Relaxed surfaces of YCoGa (Pnma)

Miller indices refer to the conventional cell with roughly a = 6.8 Å, b = 4.3 Å, c = 7.1 Å. A slab's termination, or an adsorbate's site, needn't be the most stable one. Unless it was free, the lattice is the bulk crystal's, which may come from another functional.

A (101) slab with N added as an adsorbate (Co16Ga16NY16), relaxed in RPBE with the first 24 atoms held:
49
Lattice="8.9005 0 0 0 9.9574 0 0 0 23.5131" pbc="T T F"
Y 3.338 1.199 6.477
Y 7.788 1.199 6.477
Ga 3.338 4.28 6.554
Ga 7.788 4.28 6.554
Y 1.113 6.487 6.584
Y 5.563 6.487 6.584
Co 1.113 9.408 7.214
Co 5.563 9.408 7.214
Ga 3.338 8.357 7.403
Ga 7.788 8.357 7.403
Co 1.113 3.817 7.505
Co 5.563 3.817 7.505
Co 3.338 6.002 8.313
Co 7.788 6.002 8.313
Ga 1.113 1.48 8.495
Ga 5.563 1.48 8.495
Co 3.338 0.414 9.08
Co 7.788 0.414 9.08
Y 3.338 3.296 9.443
Y 7.788 3.296 9.443
Ga 1.113 5.35 9.464
Ga 5.563 5.35 9.464
Y 1.113 8.471 9.609
Y 5.563 8.471 9.609
Y 7.788 6.341 11.409
Y 3.338 6.316 11.455
Ga 7.788 9.427 11.537
Y 1.104 1.525 11.584
Y 5.572 1.525 11.584
Ga 3.338 9.449 11.585
Co 1.076 4.423 11.92
Co 5.599 4.423 11.92
Ga 3.338 3.417 12.349
Ga 7.788 3.334 12.493
Co 1.097 8.735 12.688
Co 5.578 8.735 12.688
Co 7.788 0.958 13.499
Ga 1.154 6.36 13.637
Ga 5.521 6.36 13.637
Co 7.788 5.365 13.766
Co 3.338 1.519 14.007
Co 3.338 5.188 13.972
Y 7.788 8.232 14.436
Y 3.338 8.293 14.38
Ga 1.112 0.468 14.457
Ga 5.563 0.468 14.457
N 3.338 3.321 14.529
Y 1.046 3.501 14.592
Y 5.63 3.501 14.592
